Relaxed point defects in Ti2In2N (R-3m)

Each is one defect in a periodic cell, named by the atoms that it adds and removes. Nearby atoms may have rearranged, and its site needn't be the most stable one. Unless it was free, the lattice is the bulk crystal's, which may come from another functional.

One N vacancy (In24N11Ti24), relaxed in r2SCAN:
59
Lattice="3.1431 -3.6293 -9.6317 -9.4292 -5.444 0 0 10.888 0" pbc="T T T"
N -3.145 -3.629 -9.63
N -4.701 -0.933 -9.629
Ti -6.286 -5.47 -8.566
Ti -3.134 -5.439 -8.557
Ti -4.716 -2.73 -8.561
Ti -1.581 -2.717 -8.563
Ti 1.512 -2.689 -8.573
Ti -6.291 -0.074 -8.558
Ti -3.161 0.011 -8.565
Ti -0.006 0.004 -8.562
Ti -1.56 2.728 -8.56
Ti 1.569 2.713 -8.563
Ti -4.635 2.768 -8.559
Ti 0.018 5.454 -8.561
In -4.718 -4.542 -6.223
In -6.292 -1.821 -6.22
In -3.15 -1.814 -6.234
In 0 -1.81 -6.23
In -4.724 0.916 -6.22
In -1.572 0.909 -6.229
In 1.571 0.904 -6.231
In -6.279 3.604 -6.23
In -3.128 3.632 -6.216
In 0.006 3.633 -6.23
In -1.569 6.363 -6.221
In 1.588 6.368 -6.218
In -7.875 -4.553 -3.414
In -4.717 -4.549 -3.411
In -6.292 -1.818 -3.401
In -3.158 -1.818 -3.416
In -0.007 -1.789 -3.402
In -7.857 0.911 -3.401
In -4.714 0.905 -3.403
In -1.562 0.898 -3.412
In -6.286 3.625 -3.402
In -3.136 3.629 -3.398
In 0.005 3.636 -3.412
In -1.568 6.357 -3.409
Ti -6.304 -3.639 -1.071
Ti -1.651 -0.953 -1.073
Ti -7.855 -0.899 -1.068
Ti -4.726 -0.913 -1.071
Ti -6.28 1.81 -1.07
Ti -3.125 1.804 -1.067
Ti 0.005 1.888 -1.073
Ti -7.798 4.503 -1.059
Ti -4.705 4.532 -1.069
Ti -1.57 4.545 -1.071
Ti -3.152 7.254 -1.075
Ti 0 7.285 -1.066
N -7.839 -2.695 0
N -4.715 -2.722 0
N -3.178 -0.001 -0.001
N -4.715 2.722 0
N -1.585 2.748 -0.003
N -6.251 5.445 0.001
N -3.141 5.444 -0.002
N 0 5.444 0
N -1.591 8.139 0

One interstitial H atom (HIn14N7Ti14), relaxed in r2SCAN with the lattice free:
36
Lattice="-7.7867 -2.6974 0 6.2294 -5.3948 0 -18.6882 3.5966 9.8285" pbc="T T T"
N 0.002 -5.398 0.033
N 3.116 -5.402 0.03
N -7.788 -2.699 0.03
N -1.552 -2.699 0.03
N -3.112 -5.388 0.053
N -4.679 -2.705 0.053
N 1.567 -2.707 0.053
Ti -3.118 -7.185 1.105
Ti -1.554 -4.497 1.139
Ti 1.56 -4.502 1.139
Ti -6.23 -1.801 1.139
Ti -3.121 -1.812 1.105
Ti 0.015 -1.804 1.105
Ti -4.67 -4.499 1.188
In -9.342 -3.6 3.326
In -7.786 -6.294 3.513
In -6.233 -3.596 3.528
In -3.107 -3.598 3.528
In -10.901 -0.91 3.528
In -7.788 -0.905 3.513
In -4.667 -0.904 3.513
In -9.342 -3.6 6.089
In -15.578 -3.603 6.382
In -12.452 -3.604 6.382
In -17.129 -0.895 6.393
In -14.014 -0.896 6.382
In -10.893 -0.907 6.393
In -12.464 1.791 6.393
H -15.572 1.795 8.116
Ti -20.239 -2.705 8.762
Ti -17.129 -2.695 8.762
Ti -14.014 -2.701 8.753
Ti -21.819 -0.016 8.755
Ti -18.692 -0.006 8.762
Ti -15.573 0.018 8.755
Ti -17.11 2.684 8.755
